Relaxed structures: Ru(0001) on ZrO2(210) (polar orthorhombic hafnia structure)

The metal film is strained to fit the substrate, and the learned potential PET-MAD placed it. DFT then relaxed the substrate's upper half and the film's two nearest planes, with the rest of the film rigid.

The substrate's slab alone (64 O and 32 Zr atoms), relaxed in r2SCAN+rVV10:
96
Lattice="0 5.0843 0 -22.8257 0 0 0 0 28.4381" pbc="T T F"
O -12.553 0.905 5.537
O -1.14 0.905 5.537
O -18.388 1.186 5.5
O -6.975 1.186 5.5
Zr -16.84 0.148 6.143
Zr -5.427 0.148 6.143
O -15.247 1.357 6.306
O -3.834 1.357 6.306
Zr -22.603 2.089 6.309
Zr -11.19 2.089 6.309
O -20.995 0.937 6.485
O -9.582 0.937 6.485
O -15.121 3.948 6.546
O -3.708 3.948 6.546
O -20.943 3.463 6.622
O -9.53 3.463 6.622
Zr -19.296 2.297 6.917
Zr -7.883 2.297 6.917
O -17.606 3.498 6.89
O -6.193 3.498 6.89
Zr -13.618 0.109 7.046
Zr -2.205 0.109 7.046
O -12.331 3.475 7.254
O -0.918 3.475 7.254
O -17.158 0.954 7.963
O -11.688 0.999 8.043
O -5.745 0.954 7.963
O -0.275 0.999 8.043
Zr -15.754 2.63 7.973
Zr -4.341 2.63 7.973
Zr -21.24 4.919 8.22
Zr -9.827 4.919 8.22
O -19.659 1.211 8.626
O -8.247 1.211 8.626
O -14.245 1.285 8.72
O -2.832 1.285 8.72
O -19.556 3.771 8.846
O -8.144 3.771 8.846
O -14.178 3.809 9.026
O -2.765 3.809 9.026
Zr -12.496 2.549 9.271
Zr -1.084 2.549 9.271
O -22.022 3.28 9.332
O -10.61 3.28 9.332
Zr -18.053 0.007 9.559
Zr -6.64 0.007 9.559
O -16.92 3.253 9.575
O -5.507 3.253 9.575
O -21.51 0.754 10.287
O -10.098 0.754 10.287
Zr -20.319 2.48 10.34
Zr -8.906 2.48 10.34
Zr -14.397 0.078 10.595
Zr -2.984 0.078 10.595
O -16.315 0.753 10.562
O -4.902 0.753 10.562
O -12.746 1.314 10.899
O -1.333 1.314 10.899
O -18.791 1.206 11.067
O -7.379 1.206 11.067
O -12.689 3.873 11.183
O -1.276 3.873 11.183
O -18.69 3.732 11.284
O -7.277 3.732 11.284
Zr -17.088 2.395 11.679
Zr -5.676 2.395 11.679
O -15.237 3.588 11.843
O -3.824 3.588 11.843
O -21.192 3.515 11.924
O -9.779 3.515 11.924
Zr -22.594 0.106 11.955
Zr -11.181 0.106 11.955
O -14.615 0.995 12.627
O -3.202 0.995 12.627
Zr -13.322 2.693 12.857
Zr -1.909 2.693 12.857
O -20.745 0.975 12.969
O -9.332 0.975 12.969
Zr -19.041 4.842 12.971
Zr -7.628 4.842 12.971
O -17.407 0.941 13.276
O -5.994 0.941 13.276
O -11.82 1.435 13.368
O -0.407 1.435 13.368
O -17.341 3.501 13.414
O -5.928 3.501 13.414
O -11.677 3.927 13.601
O -0.264 3.927 13.601
Zr -15.742 4.671 13.564
Zr -4.329 4.671 13.564
Zr -21.502 2.708 13.743
Zr -10.09 2.708 13.743
O -14.373 3.502 14.357
O -2.96 3.502 14.357
O -19.962 3.749 14.394
O -8.55 3.749 14.394

The strained film alone (80 Ru atoms), relaxed in r2SCAN+rVV10:
80
Lattice="0 5.0843 0 -22.8257 0 0 0 0 28.4381" pbc="T T F"
Ru -21.635 1.256 16.598
Ru -17.07 1.256 16.598
Ru -12.504 1.256 16.598
Ru -7.939 1.256 16.598
Ru -3.374 1.256 16.598
Ru -19.352 2.527 16.598
Ru -14.787 2.527 16.598
Ru -10.222 2.527 16.598
Ru -5.657 2.527 16.598
Ru -1.092 2.527 16.598
Ru -21.635 3.798 16.598
Ru -17.07 3.798 16.598
Ru -12.504 3.798 16.598
Ru -7.939 3.798 16.598
Ru -3.374 3.798 16.598
Ru -19.352 5.069 16.598
Ru -14.787 5.069 16.598
Ru -10.222 5.069 16.598
Ru -5.657 5.069 16.598
Ru -1.092 5.069 16.598
Ru -18.57 1.256 18.711
Ru -14.005 1.256 18.711
Ru -9.44 1.256 18.711
Ru -4.875 1.256 18.711
Ru -0.309 1.256 18.711
Ru -20.853 2.527 18.711
Ru -16.287 2.527 18.711
Ru -11.722 2.527 18.711
Ru -7.157 2.527 18.711
Ru -2.592 2.527 18.711
Ru -18.57 3.798 18.711
Ru -14.005 3.798 18.711
Ru -9.44 3.798 18.711
Ru -4.875 3.798 18.711
Ru -0.309 3.798 18.711
Ru -20.853 5.069 18.711
Ru -16.287 5.069 18.711
Ru -11.722 5.069 18.711
Ru -7.157 5.069 18.711
Ru -2.592 5.069 18.711
Ru -21.627 1.257 20.889
Ru -17.062 1.257 20.889
Ru -12.497 1.257 20.889
Ru -7.932 1.257 20.889
Ru -3.367 1.257 20.889
Ru -19.345 2.528 20.889
Ru -14.78 2.528 20.889
Ru -10.214 2.528 20.889
Ru -5.649 2.528 20.889
Ru -1.084 2.528 20.889
Ru -21.627 3.799 20.889
Ru -17.062 3.799 20.889
Ru -12.497 3.799 20.889
Ru -7.932 3.799 20.889
Ru -3.367 3.799 20.889
Ru -19.345 5.07 20.889
Ru -14.78 5.07 20.889
Ru -10.214 5.07 20.889
Ru -5.649 5.07 20.889
Ru -1.084 5.07 20.889
Ru -18.584 1.257 23.016
Ru -14.019 1.257 23.016
Ru -9.454 1.257 23.016
Ru -4.889 1.257 23.016
Ru -0.323 1.257 23.016
Ru -20.867 2.528 23.016
Ru -16.301 2.528 23.016
Ru -11.736 2.528 23.016
Ru -7.171 2.528 23.016
Ru -2.606 2.528 23.016
Ru -18.584 3.799 23.016
Ru -14.019 3.799 23.016
Ru -9.454 3.799 23.016
Ru -4.889 3.799 23.016
Ru -0.323 3.799 23.016
Ru -20.867 5.07 23.016
Ru -16.301 5.07 23.016
Ru -11.736 5.07 23.016
Ru -7.171 5.07 23.016
Ru -2.606 5.07 23.016
